Relaxed point defects in Sr3SiO (Pnma)

Each is one defect in a periodic cell, named by the atoms that it adds and removes. Nearby atoms may have rearranged, and its site needn't be the most stable one. Unless it was free, the lattice is the bulk crystal's, which may come from another functional.

One interstitial Si atom (O12Si13Sr36, charge -2), loosely relaxed in r2SCAN+rVV10:
61
Lattice="7.1001 0 -7.1002 0 -10.047 0 -14.2002 0 -7.1002" pbc="T T T"
Sr -7.243 -7.555 -13.821
Sr -5.004 -4.967 -12.782
Sr -4.988 -0.108 -12.799
Sr -8.561 -4.56 -12.164
Sr -8.566 -0.496 -12.147
Si -6.267 -2.546 -11.528
Sr -3.167 -2.531 -10.861
O -3.492 -10.009 -10.694
O -3.484 -5.098 -10.686
Si -7.183 -7.566 -10.613
Si 0.051 -7.544 -10.59
Sr -3.963 -7.551 -10.536
Sr -10.932 -2.531 -10.296
Si -7.914 -2.501 -9.835
Sr -5.624 -4.573 -9.225
Sr -5.642 -0.478 -9.214
Sr 1.571 -9.955 -9.116
Sr 1.573 -5.14 -9.119
Sr -2.024 -9.908 -8.704
Sr -9.107 -5.209 -8.677
Sr -2.01 -5.199 -8.706
Sr -9.136 -9.912 -8.65
Sr -6.706 -7.556 -7.336
Sr -0.069 -2.527 -7.341
Si 3.423 -7.551 -7.213
Si -3.477 -2.529 -7.195
Si 3.648 -2.532 -7.156
O -7.088 -10.011 -7.053
Si -10.714 -7.541 -7.083
Si -3.49 -7.549 -7.062
O -7.087 -5.087 -7.075
O 0.009 -5.029 -7.136
Si -10.638 -2.548 -7.136
O 0.004 -0.025 -7.137
Sr 0.045 -7.55 -6.946
Sr -7.494 -2.527 -6.841
Sr -5.117 -4.865 -5.589
Sr 2.03 -4.872 -5.584
Sr -5.113 -0.215 -5.584
Sr 2.029 -0.201 -5.589
Sr -1.569 -4.904 -5.158
Sr -1.576 -0.148 -5.16
Sr -8.646 -9.677 -5.133
Sr -8.65 -5.424 -5.148
Sr 3.769 -7.56 -3.978
Sr -3.56 -7.552 -3.774
Si -0.155 -7.55 -3.651
Si 0.011 -2.525 -3.662
O 3.47 -10.013 -3.593
O 3.489 -5.095 -3.594
O -3.543 -5.029 -3.585
Si -6.97 -2.525 -3.569
O -3.545 -0.027 -3.58
Sr -3.535 -2.53 -3.353
Sr 1.542 -9.651 -2.052
Sr 1.556 -5.455 -2.041
Sr -1.985 -9.902 -1.551
Sr -1.982 -5.204 -1.561
Sr 0.17 -2.534 -0.416
O 0.012 -10.005 -0.095
O 0.003 -5.108 -0.1

One interstitial Si atom (O12Si13Sr36, charge +1, atomic moments summing to 0.3 μB), loosely relaxed in r2SCAN+rVV10:
61
Lattice="7.1001 0 -7.1002 0 -10.047 0 -14.2002 0 -7.1002" pbc="T T T"
O -7.084 -4.97 -14.179
Sr -7.044 -7.463 -13.857
Sr -5.071 -4.694 -12.629
Sr -5.521 -0.109 -12.313
Sr -8.651 -4.814 -12.205
Sr -3.449 -7.599 -11.069
O -3.473 -5.105 -10.668
Si -7.033 -2.501 -10.681
O -3.52 -0.062 -10.693
Si -7.143 -7.632 -10.649
Si 0.006 -7.645 -10.626
O -10.61 -5.013 -10.616
Sr -3.482 -2.582 -10.351
Sr -10.512 -2.512 -10.284
Sr -5.405 -5.449 -9.095
Sr 1.629 -5.343 -9.049
Sr -5.283 -9.835 -8.885
Sr -1.757 -9.8 -8.868
Sr 1.781 -9.806 -8.866
Sr -8.905 -9.821 -8.841
Sr -8.868 -5.492 -8.74
Sr -1.939 -5.344 -8.644
Sr -6.797 -2.632 -7.504
Sr -0.017 -2.557 -7.501
Si -11.464 -1.915 -7.324
O 6.965 -9.924 -7.095
Si -10.711 -7.579 -7.145
Si -3.559 -7.63 -7.117
Si 3.482 -7.541 -7.086
O -6.893 -5.187 -7.116
O 0.031 -5.053 -7.094
Si -3.409 -2.526 -7.13
Si 3.569 -2.483 -7.089
O -7.057 -0.093 -7.109
O 0.016 -0.041 -7.093
Si -9.747 -3.143 -6.95
Sr -6.924 -7.641 -6.723
Sr 0.069 -7.566 -6.709
Sr -4.991 -4.822 -5.555
Sr 1.998 -4.746 -5.512
Sr -8.835 -0.359 -5.345
Sr 1.775 -0.37 -5.327
Sr -5.288 -0.335 -5.309
Sr -1.748 -0.301 -5.319
Sr 5.24 -0.119 -5.337
Sr -1.513 -4.784 -5.1
Sr -8.441 -5.025 -5.026
Sr -3.509 -7.558 -3.944
Sr 3.489 -7.518 -3.875
Si -6.999 -2.556 -3.591
O -3.54 -0.023 -3.557
O 3.522 -10.035 -3.546
Si -0.058 -7.465 -3.529
O -3.51 -5.051 -3.543
Si 0.044 -2.499 -3.522
Sr -3.542 -2.539 -3.174
Sr 1.62 -9.691 -1.864
Sr 1.613 -5.138 -1.941
Sr -1.835 -9.679 -1.762
Sr -1.937 -5.321 -1.597
Sr -0.284 -2.441 -0.299

One interstitial Si atom (O12Si13Sr36, charge +3, atomic moments summing to 0.3 μB), loosely relaxed in r2SCAN+rVV10:
61
Lattice="7.1001 0 -7.1002 0 -10.047 0 -14.2002 0 -7.1002" pbc="T T T"
O -7.105 -5.045 -14.173
O -7.118 -0.011 -14.171
Sr -7.199 -7.55 -13.83
Sr -5.153 -4.737 -12.594
Sr -5.166 -0.327 -12.577
Sr -8.692 -4.775 -12.189
Sr -8.708 -0.284 -12.2
Si -6.997 -2.52 -10.699
O -10.647 -10.024 -10.597
Si -7.202 -7.536 -10.553
Sr -3.88 -7.543 -10.622
O -10.644 -5.068 -10.599
O -3.56 -4.986 -10.632
O -3.568 -0.06 -10.624
Sr -3.428 -2.523 -10.319
Sr -10.62 -2.526 -10.222
Sr 1.579 -9.742 -9.073
Sr 1.584 -5.343 -9.083
Sr -5.536 -4.928 -9.122
Sr -5.538 -0.114 -9.114
Sr -1.984 -9.821 -8.66
Sr -1.967 -5.26 -8.666
Sr -9.028 -9.638 -8.647
Sr -9.027 -5.456 -8.624
Sr -7.286 -2.514 -7.482
Sr 0.001 -2.518 -7.497
Si 3.351 -7.536 -7.193
O -7.015 -4.963 -7.15
O 0.016 -10.04 -7.12
Sr -6.448 -7.543 -7.133
Si -3.4 -7.528 -7.064
O 0.023 -5.046 -7.126
Si -3.392 -2.52 -7.13
Si 3.67 -2.518 -7.076
O -7.025 -0.06 -7.146
Si -10.529 -2.514 -7.049
Si -11.022 -7.572 -6.903
Sr 0.026 -7.54 -6.578
Si -9.04 -7.515 -5.84
Sr -5.105 -4.689 -5.543
Sr 1.976 -4.712 -5.519
Sr -5.107 -0.353 -5.533
Sr 1.957 -0.337 -5.505
Sr -1.582 -4.701 -5.145
Sr -8.656 -4.637 -5.138
Sr -8.661 -0.385 -5.141
Sr -1.586 -0.335 -5.144
Si -7.577 -7.558 -3.973
Sr 3.486 -7.547 -4
Sr -3.334 -7.543 -3.918
Si -6.949 -2.514 -3.559
O -3.563 -5.038 -3.548
Si 0.139 -2.518 -3.544
O -3.57 0.001 -3.549
Si -0.074 -7.554 -3.428
Sr -3.598 -2.519 -3.134
Sr 1.542 -9.892 -1.972
Sr 1.534 -5.216 -1.996
Sr -1.981 -9.819 -1.569
Sr -1.981 -5.266 -1.571
Sr -0.1 -2.528 -0.322

One interstitial Si atom (O12Si13Sr36, charge -1, atomic moments summing to 0.3 μB), loosely relaxed in r2SCAN+rVV10:
61
Lattice="7.1001 0 -7.1002 0 -10.047 0 -14.2002 0 -7.1002" pbc="T T T"
Sr -7.239 -7.552 -13.803
Sr -5.003 -4.948 -12.784
Sr -5.011 -0.119 -12.781
Sr -8.623 -4.585 -12.235
Sr -8.626 -0.48 -12.219
Si -6.294 -2.557 -11.51
Sr -3.116 -2.535 -10.83
O -3.507 -10.023 -10.694
O -3.494 -5.089 -10.688
Si -7.161 -7.568 -10.591
Si 0.049 -7.554 -10.585
Sr -3.971 -7.549 -10.546
Sr -10.961 -2.528 -10.282
Si -7.91 -2.504 -9.854
Sr -5.557 -4.577 -9.157
Sr 1.583 -9.97 -9.102
Sr 1.576 -5.13 -9.115
Sr -5.562 -0.482 -9.138
Sr -9.113 -9.916 -8.679
Sr -2 -9.871 -8.712
Sr -9.095 -5.19 -8.692
Sr -1.998 -5.23 -8.704
Sr -6.717 -7.556 -7.321
Sr -0.097 -2.53 -7.334
Si 3.437 -7.55 -7.196
Si -3.493 -2.525 -7.227
Si 3.662 -2.529 -7.151
O -7.088 -10.03 -7.075
Si -10.711 -7.553 -7.08
Si -3.493 -7.554 -7.07
O -7.091 -5.074 -7.086
O 0.005 -5.034 -7.139
Si -10.643 -2.533 -7.126
O 0 -0.025 -7.139
Sr 0.071 -7.553 -6.939
Sr -7.483 -2.529 -6.803
Sr -5.113 -4.855 -5.585
Sr 1.997 -4.861 -5.571
Sr -5.122 -0.22 -5.563
Sr 1.983 -0.208 -5.563
Sr -8.658 -9.667 -5.151
Sr -1.566 -4.923 -5.157
Sr -1.581 -0.131 -5.163
Sr -8.646 -5.438 -5.145
Sr 3.751 -7.556 -3.975
Sr -3.588 -7.552 -3.787
Si 0 -2.524 -3.681
O 3.49 -10.028 -3.6
Si -0.156 -7.551 -3.648
O 3.507 -5.073 -3.598
O -3.545 -5.031 -3.589
Si -6.981 -2.527 -3.568
O -3.546 -0.026 -3.581
Sr -3.506 -2.531 -3.345
Sr 1.551 -9.655 -2.053
Sr 1.557 -5.444 -2.049
Sr -1.966 -9.868 -1.586
Sr -1.971 -5.232 -1.591
Sr 0.149 -2.531 -0.461
O 0.014 -10.012 -0.088
O 0.006 -5.095 -0.09

One interstitial Sr atom (O12Si12Sr37, charge +2), relaxed in r2SCAN+rVV10:
61
Lattice="7.1001 0 -7.1002 0 -10.047 0 -14.2002 0 -7.1002" pbc="T T T"
Sr -5.942 -2.524 -13.331
Sr -4.997 -9.652 -12.527
Sr -5.022 -5.441 -12.502
Sr -8.673 -4.724 -12.249
Sr -8.649 -0.293 -12.237
Sr -10.401 -7.541 -10.837
Si -7.1 -7.532 -10.822
O -3.496 -10.012 -10.604
Sr -3.045 -7.539 -10.57
O -3.503 -5.062 -10.6
O -10.604 -5.008 -10.637
O -10.602 -0.02 -10.642
Si -7.028 -2.51 -10.478
Si 0.013 -2.516 -10.518
Sr -10.741 -2.513 -10.402
Sr -3.714 -2.51 -10.347
Sr -5.509 -9.707 -9.063
Sr 1.511 -9.744 -9.046
Sr -5.496 -5.361 -9.043
Sr 1.519 -5.325 -9.04
Sr -9.014 -5.033 -8.661
Sr -9.018 -10.036 -8.645
Sr -1.972 -4.974 -8.578
Sr -1.977 -0.049 -8.57
Sr -6.871 -2.513 -7.282
Sr 0.154 -2.516 -7.285
Si -10.683 -7.524 -7.216
Si -3.599 -7.531 -7.168
O -7.064 -10.022 -7.093
O -7.071 -5.046 -7.091
O -14.146 -4.716 -7.11
Si 3.47 -2.525 -7.143
O -14.146 -0.317 -7.121
O -0.011 -10.027 -7.041
Si 3.488 -7.528 -7.041
O -0.014 -5.05 -7.037
Si -10.239 -2.494 -7.017
Si -3.478 -2.515 -6.994
Sr 6.925 -7.533 -6.948
Sr -7.292 -7.534 -6.807
Sr -0.194 -7.538 -6.735
Sr -5.137 -4.996 -5.527
Sr 1.978 -4.955 -5.501
Sr 1.995 -0.093 -5.513
Sr -5.12 -0.04 -5.544
Sr -8.665 -4.678 -5.108
Sr -1.587 -4.688 -5.069
Sr -8.637 -0.343 -5.092
Sr -1.581 -0.327 -5.071
Sr -3.509 -7.538 -3.965
Si 0.288 -2.497 -3.819
Si -7.047 -7.529 -3.632
O -3.589 -10.027 -3.528
O -3.593 -5.048 -3.527
Si -0.155 -7.534 -3.429
Sr -3.925 -2.511 -3.346
Sr 1.612 -9.832 -1.968
Sr 1.618 -5.245 -1.96
Sr -2.11 -9.681 -1.621
Sr -2.104 -5.394 -1.63
Sr -0.849 -2.512 -1.111

One interstitial Sr atom (O12Si12Sr37, charge +1, atomic moments summing to 0.3 μB), relaxed in r2SCAN+rVV10:
61
Lattice="7.1001 0 -7.1002 0 -10.047 0 -14.2002 0 -7.1002" pbc="T T T"
Sr -6.003 -2.532 -13.306
Sr -5.019 -9.651 -12.531
Sr -5.037 -5.452 -12.503
Sr -8.689 -4.653 -12.286
Sr -8.671 -0.379 -12.268
Sr -10.343 -7.539 -10.864
Si -7.089 -7.536 -10.796
O -3.503 -10.013 -10.599
O -3.507 -5.065 -10.596
O -10.602 -5.01 -10.636
O -10.602 -0.013 -10.638
Sr -3.054 -7.542 -10.549
Si 0.005 -2.514 -10.526
Sr -10.79 -2.51 -10.364
Si -7.018 -2.517 -10.424
Sr -3.735 -2.513 -10.357
Sr -5.507 -9.723 -9.055
Sr 1.508 -9.723 -9.045
Sr -5.488 -5.35 -9.031
Sr 1.534 -5.345 -9.029
Sr -8.994 -5.012 -8.686
Sr -9.008 -0.01 -8.666
Sr -1.958 -4.944 -8.59
Sr -1.973 -0.083 -8.576
Sr -6.885 -2.513 -7.255
Sr 0.225 -2.513 -7.284
Si -10.665 -7.53 -7.212
Si -3.596 -7.533 -7.162
O -7.07 -10.022 -7.087
O -0.013 -10.021 -7.051
Si 3.471 -7.521 -7.058
O -7.072 -5.048 -7.085
O -14.141 -4.803 -7.112
Si 3.541 -2.516 -7.134
O -14.152 -0.218 -7.118
O -0.011 -5.049 -7.047
Si -10.268 -2.503 -6.976
Si -3.498 -2.518 -6.997
Sr 6.881 -7.54 -6.918
Sr -7.301 -7.535 -6.821
Sr -0.208 -7.534 -6.734
Sr -5.146 -4.997 -5.51
Sr 1.974 -4.962 -5.485
Sr 1.985 -0.08 -5.5
Sr -5.131 -0.038 -5.529
Sr -8.683 -4.689 -5.119
Sr -1.603 -4.669 -5.089
Sr -8.663 -0.339 -5.102
Sr -1.596 -0.339 -5.085
Sr -3.479 -7.536 -3.955
Si 0.279 -2.496 -3.929
Si -7.053 -7.523 -3.637
O -3.599 -10.021 -3.524
O -3.595 -5.047 -3.524
Si -0.16 -7.537 -3.441
Sr -3.922 -2.509 -3.313
Sr 1.628 -9.799 -1.949
Sr 1.641 -5.282 -1.936
Sr -2.116 -9.705 -1.603
Sr -2.085 -5.363 -1.623
Sr -0.717 -2.502 -1.217

O in place of one Si atom (O13Si11Sr36, charge +2), relaxed in r2SCAN+rVV10:
60
Lattice="7.1001 0 -7.1002 0 -10.047 0 -14.2002 0 -7.1002" pbc="T T T"
Sr -6.988 -7.531 -13.823
Sr -5.167 -4.628 -12.635
Sr -5.194 -0.394 -12.61
Sr -8.72 -4.797 -12.269
Sr -8.747 -0.219 -12.293
Sr -3.787 -7.527 -11.126
Si -0.187 -7.525 -10.719
Si -7.052 -2.504 -10.659
O -3.591 -10.002 -10.538
Si -7.128 -7.53 -10.51
O -3.59 -5.058 -10.548
Sr -10.679 -2.51 -10.309
Sr -3.353 -2.509 -10.179
Sr -5.666 -4.986 -9.153
Sr 1.629 -9.606 -9.088
Sr 1.622 -5.454 -9.097
Sr -5.656 -0.026 -9.134
Sr -9.132 -9.808 -8.698
Sr -9.147 -5.257 -8.687
Sr -2.028 -9.448 -8.495
Sr -2.023 -5.613 -8.479
Sr -0.014 -2.508 -7.659
Sr -7.4 -2.512 -7.344
O -7.131 -10.039 -7.082
O 0.003 -10.038 -7.139
O 7.082 -10.044 -7.104
Si -10.76 -7.529 -7.131
O -7.128 -5.03 -7.085
O 0.009 -5.023 -7.14
O 7.083 -5.02 -7.105
Si -10.567 -2.498 -7.097
Si 3.674 -2.509 -7.115
Si 3.471 -7.541 -7.029
Si -3.431 -2.512 -7.023
Sr -7.295 -7.533 -6.861
O -2.348 -7.518 -6.849
Sr 0.117 -7.533 -6.552
Sr 1.992 -4.695 -5.574
Sr 1.97 -0.324 -5.557
Sr -5.276 -4.603 -5.428
Sr -5.287 -0.447 -5.411
Sr -1.503 -4.6 -5.127
Sr -1.52 -0.429 -5.145
Sr -8.744 -4.872 -5.037
Sr -8.761 -0.144 -5.049
Sr -3.253 -7.536 -4.491
Sr 3.52 -7.532 -3.865
O -3.539 -9.982 -3.683
O -3.535 -5.091 -3.681
Si -6.979 -2.507 -3.681
O 3.53 -5.016 -3.557
Si 0.171 -2.509 -3.567
O 3.529 -0.002 -3.557
Si -0.117 -7.537 -3.445
Sr -3.569 -2.514 -3.131
Sr 1.563 -9.831 -1.96
Sr 1.541 -5.234 -1.985
Sr -1.969 -9.641 -1.656
Sr -1.986 -5.42 -1.634
Sr -0.183 -2.51 -0.423

O in place of one Si atom (O13Si11Sr36, charge +1, atomic moments summing to 0.2 μB), relaxed in r2SCAN+rVV10:
60
Lattice="7.1001 0 -7.1002 0 -10.047 0 -14.2002 0 -7.1002" pbc="T T T"
Sr -7.001 -7.531 -13.84
Sr -5.172 -4.628 -12.627
Sr -5.194 -0.397 -12.603
Sr -8.712 -4.81 -12.266
Sr -8.734 -0.205 -12.287
Sr -3.782 -7.527 -11.119
Si -0.244 -7.516 -10.672
Si -7.052 -2.503 -10.658
Si -7.206 -7.528 -10.576
O -3.613 -5.051 -10.557
O -3.611 -10.009 -10.549
Sr -10.653 -2.509 -10.294
Sr -3.405 -2.512 -10.151
Sr -5.666 -9.992 -9.128
Sr 1.61 -9.613 -9.119
Sr 1.6 -5.448 -9.124
Sr -5.678 -5.064 -9.142
Sr -9.134 -9.772 -8.682
Sr -9.154 -5.288 -8.666
Sr -2.045 -9.417 -8.45
Sr -2.051 -5.672 -8.422
Sr -0.046 -2.51 -7.675
Sr -7.406 -2.511 -7.372
Si -10.791 -7.531 -7.125
O -7.167 -5.019 -7.08
O 0.028 -5.016 -7.138
Si -10.582 -2.5 -7.1
Si 3.679 -2.511 -7.134
O -7.166 0.001 -7.081
O 0.032 -0.004 -7.137
Si 3.479 -7.54 -7.04
Si -3.402 -2.507 -7.003
Sr -7.217 -7.531 -6.81
O -2.178 -7.536 -6.772
Sr 0.206 -7.535 -6.516
Sr 2.003 -4.671 -5.575
Sr 1.988 -0.352 -5.562
Sr -5.267 -4.608 -5.462
Sr -5.273 -0.437 -5.455
Sr -1.487 -4.629 -5.127
Sr -1.502 -0.393 -5.148
Sr -8.747 -4.858 -5.019
Sr -8.762 -0.154 -5.036
Sr -3.269 -7.535 -4.551
Sr 3.513 -7.531 -3.877
O -3.54 -9.98 -3.696
O -3.538 -5.09 -3.695
Si -6.971 -2.498 -3.691
O 3.533 -5.012 -3.559
Si 0.171 -2.507 -3.573
O 3.534 -0.006 -3.558
Si -0.105 -7.537 -3.422
Sr -3.581 -2.511 -3.164
Sr 1.565 -9.834 -1.967
Sr 1.541 -5.231 -1.991
Sr -1.977 -9.632 -1.668
Sr -1.996 -5.428 -1.645
Sr -0.189 -2.509 -0.424
O -0.02 -5.014 -0.014
O -0.02 -0.003 -0.012

O in place of one Sr atom (O13Si12Sr35, charge -2), loosely relaxed in r2SCAN+rVV10:
60
Lattice="7.1001 0 -7.1002 0 -10.047 0 -14.2002 0 -7.1002" pbc="T T T"
O -7.109 -5.068 -14.174
Sr -6.944 -7.635 -13.62
Sr -8.85 -4.817 -12.366
Sr -5.245 -4.727 -12.418
Sr -5.451 -0.52 -12.11
O -6.79 -8.752 -11.226
O -3.471 -0.016 -10.702
O -10.502 -10.032 -10.615
Sr -4.205 -7.711 -10.565
Si -7.259 -7.117 -10.58
O -10.684 -5.024 -10.593
O -3.566 -5.032 -10.551
Si -7.223 -2.678 -10.593
Sr -3.239 -2.447 -10.354
Sr -10.519 -2.505 -10.194
Sr -8.187 -9.748 -9.257
Sr 1.766 -9.938 -8.932
Sr 1.744 -5.242 -8.897
Sr -5.379 -4.784 -8.862
Sr -1.928 -9.713 -8.827
Sr -1.853 -5.411 -8.767
Sr -8.961 -5.341 -8.721
Sr -12.085 -9.838 -8.586
Sr -0.071 -2.545 -7.452
Sr -7.44 -2.448 -7.193
O -7.163 -10 -7.056
Si 3.575 -7.646 -7.075
O 0.052 -5.068 -7.067
Si 3.567 -2.552 -7.082
O -14.143 -0.078 -7.082
O 0.025 -0.035 -7.083
Sr -6.657 -7.561 -6.966
Si -3.452 -7.497 -7.014
O -7.093 -5.02 -7.031
Si -10.677 -2.569 -6.998
Si -3.356 -2.65 -7.02
Si -10.752 -7.437 -6.93
Sr 0.156 -7.584 -6.756
Sr -5.233 -0.372 -5.59
Sr 5.231 -0.29 -5.481
Sr -8.984 -9.78 -5.431
Sr -5.266 -4.706 -5.318
Sr 1.832 -4.687 -5.323
Sr -1.756 -0.27 -5.341
Sr -8.823 -5.234 -5.157
Sr -1.683 -4.905 -5.227
Sr 1.755 -0.328 -5.221
Sr -3.65 -7.595 -3.867
Sr 3.486 -7.542 -3.845
Si -7.006 -2.538 -3.573
Si 0.041 -2.539 -3.554
O -3.497 -0.043 -3.572
Si 0.067 -7.569 -3.532
Si -7.031 -7.54 -3.518
O -3.508 -5.073 -3.491
Sr -3.433 -2.54 -3.19
Sr -1.592 -9.741 -1.862
Sr 1.707 -5.31 -1.77
Sr -1.808 -5.461 -1.666
Sr -0.017 -2.557 -0.385

O in place of one Sr atom (O13Si12Sr35, charge -4), relaxed in r2SCAN+rVV10:
60
Lattice="7.1001 0 -7.1002 0 -10.047 0 -14.2002 0 -7.1002" pbc="T T T"
O -7.105 -0.059 -14.184
Sr -7.101 -7.596 -13.939
Sr -5.237 -4.964 -12.466
Sr -8.81 -4.836 -12.356
Sr -5.385 -0.296 -12.198
Si -7.336 -7.348 -10.789
Sr -3.117 -2.466 -10.77
O -3.427 -0.055 -10.847
Si -7.257 -2.564 -10.75
O -10.607 -0.036 -10.673
O -3.598 -4.987 -10.605
Sr -10.663 -2.534 -10.297
Sr -4.252 -7.788 -10.166
Sr 1.411 -9.967 -9.252
Sr -8.455 -9.911 -9.053
Sr 1.678 -5.147 -8.985
Sr -5.416 -4.444 -8.946
Sr -12.32 -9.854 -8.805
Sr -8.93 -5.295 -8.785
Sr -1.902 -5.247 -8.776
Sr -2.582 -9.915 -8.559
O -4.881 -9.206 -8.368
Sr -6.46 -7.684 -7.456
Sr -0.121 -2.506 -7.419
Si 3.589 -2.536 -7.168
Si 3.508 -7.572 -7.127
Si -10.77 -7.497 -7.131
O -7.083 -5.011 -7.141
O 0.068 -5.011 -7.099
Si -10.756 -2.63 -7.08
O -0.027 -0.032 -7.113
Sr -0.01 -7.571 -6.955
Si -3.321 -2.676 -6.993
O -7.343 -0.039 -6.962
Sr -7.553 -2.46 -6.868
Si -3.239 -7.2 -6.792
Sr -5.064 -0.158 -6.162
Sr -5.209 -4.953 -5.451
Sr 1.865 -0.232 -5.476
Sr 1.887 -4.797 -5.447
Sr 5.295 -0.313 -5.372
Sr -8.826 -9.446 -5.249
Sr -8.809 -5.423 -5.232
Sr -1.61 -4.88 -5.174
Sr -1.584 -0.161 -5.138
Sr -3.609 -7.582 -3.766
Sr 3.571 -7.578 -3.831
O 3.52 -5.043 -3.559
Si -7.008 -2.668 -3.6
Si 0.108 -2.511 -3.556
O -3.543 -0.031 -3.577
Si 0.003 -7.601 -3.513
Si -7.026 -7.422 -3.535
O -3.525 -5.021 -3.506
Sr -3.658 -2.501 -3.464
Sr 1.686 -5.295 -1.86
Sr -1.913 -9.904 -1.695
Sr -1.903 -5.232 -1.666
Sr 0.056 -2.561 -0.303
O -0.026 -5.065 -0.023

O in place of one Sr atom (O13Si12Sr35, charge -3, atomic moments summing to 0.3 μB), loosely relaxed in r2SCAN+rVV10:
60
Lattice="7.1001 0 -7.1002 0 -10.047 0 -14.2002 0 -7.1002" pbc="T T T"
Sr -7.137 -7.594 -13.918
Sr -5.256 -4.936 -12.49
Sr -8.83 -4.826 -12.373
Sr -5.395 -0.244 -12.198
Sr -3.184 -2.455 -10.759
O -3.463 -0.003 -10.759
Si -7.286 -7.41 -10.745
Si -7.269 -2.563 -10.727
Si 0.014 -7.461 -10.598
O -3.602 -5.002 -10.641
Sr -10.7 -2.541 -10.295
Sr -4.12 -7.675 -10.228
Sr 1.45 -0.011 -9.227
Sr -8.609 -9.891 -8.997
Sr 1.68 -5.116 -8.982
Sr -5.426 -4.48 -8.961
Sr -12.366 -9.836 -8.821
Sr -8.951 -5.262 -8.813
Sr -1.896 -5.228 -8.824
Sr -2.336 -9.954 -8.589
O -4.361 -8.679 -7.95
Sr -6.549 -7.601 -7.429
Sr -0.14 -2.544 -7.354
Si 3.496 -7.579 -7.152
Si 3.56 -2.561 -7.185
Si -10.76 -7.516 -7.123
O 0.018 -5.058 -7.113
O -7.116 -5.015 -7.148
Si -10.725 -2.569 -7.074
O -0.033 -0.069 -7.133
O 7.074 -0.055 -7.089
O -7.217 -10.003 -7.025
Sr 0.055 -7.605 -7.01
Si -3.375 -2.681 -7.019
Si -3.4 -7.455 -6.931
Sr -7.467 -2.427 -6.947
Sr -5.014 -0.126 -5.984
Sr 1.867 -0.258 -5.488
Sr -5.272 -4.934 -5.442
Sr 1.842 -4.836 -5.427
Sr 5.301 -0.352 -5.352
Sr -8.809 -9.542 -5.251
Sr -8.834 -5.38 -5.267
Sr -1.674 -4.995 -5.239
Sr -1.561 -0.118 -5.118
Sr 3.573 -7.583 -3.874
Sr -3.666 -7.604 -3.716
Si -0.027 -7.603 -3.551
O -3.55 -5.066 -3.558
O 3.507 -5.055 -3.57
Si -7.044 -2.637 -3.609
Si 0.051 -2.572 -3.582
O -3.567 -0.057 -3.595
O 3.556 -0.041 -3.582
Sr -3.578 -2.532 -3.487
Sr 1.677 -5.334 -1.868
Sr -1.935 -9.917 -1.679
Sr -1.886 -5.242 -1.707
Sr 0.065 -2.555 -0.324
O -0.031 -5.068 -0.031

Si in place of one O atom (O11Si13Sr36, charge -2), loosely relaxed in r2SCAN+rVV10:
60
Lattice="7.1001 0 -7.1002 0 -10.047 0 -14.2002 0 -7.1002" pbc="T T T"
Sr -6.858 -7.377 -13.372
Sr -4.802 -0.481 -12.689
Sr -5.08 -4.576 -12.641
Sr -8.727 -4.577 -12.27
Sr -8.555 -0.572 -11.878
Sr -3.48 -7.536 -11.003
O -10.644 0 -10.651
Si -0.139 -7.528 -10.638
O -10.642 -5.023 -10.648
O -3.524 -5.016 -10.639
O -3.473 -0.015 -10.573
Si -6.845 -2.703 -10.499
Si -7.296 -7.532 -10.334
Sr -3.532 -2.534 -10.185
Sr -10.91 -2.511 -10.143
Sr 1.477 -9.786 -9.16
Sr -5.557 -9.811 -9.114
Sr -5.486 -5.324 -9.05
Sr 1.585 -5.254 -9.049
Sr -1.954 -5.308 -8.697
Sr -8.992 -5.216 -8.704
Sr -2.002 -9.796 -8.604
Sr -9.175 -9.737 -8.548
Sr -7.109 -2.519 -7.407
Sr -0.019 -2.518 -7.432
Si -3.695 -7.545 -7.169
Si 3.176 -7.426 -7.164
Si 3.571 -2.639 -7.17
O -7.101 -10.044 -7.087
O -14.193 -5.025 -7.103
O -7.024 -5.026 -7.06
O -0.063 -5.018 -7.143
O 0.009 0 -7.116
Si -10.671 -7.413 -7.036
Si -10.274 -2.626 -7.047
Si -3.405 -2.511 -7.035
Sr -7.079 -7.526 -6.77
Sr 0.01 -7.525 -6.791
Sr -5.092 -0.254 -5.598
Sr 2.078 -0.308 -5.646
Sr -5.137 -4.75 -5.501
Sr 1.898 -4.846 -5.484
Sr -8.681 -4.805 -5.161
Sr -1.607 -4.735 -5.154
Sr -1.535 -0.238 -5.09
Sr -8.572 -0.263 -5.046
Sr 3.802 -7.535 -4.067
Sr -3.563 -7.51 -4.018
Si 0.197 -2.524 -3.87
Si -0.256 -7.348 -3.704
O -3.619 -10.03 -3.631
O -3.567 -5.029 -3.559
Si -6.957 -2.528 -3.566
Sr -3.615 -2.508 -3.2
Sr 1.463 -9.477 -2.331
Sr 1.629 -5.482 -1.947
Sr -2.008 -5.479 -1.558
Sr -2.293 -9.568 -1.514
Sr -0.236 -2.675 -0.836
Si 0.002 -0.002 -0.002
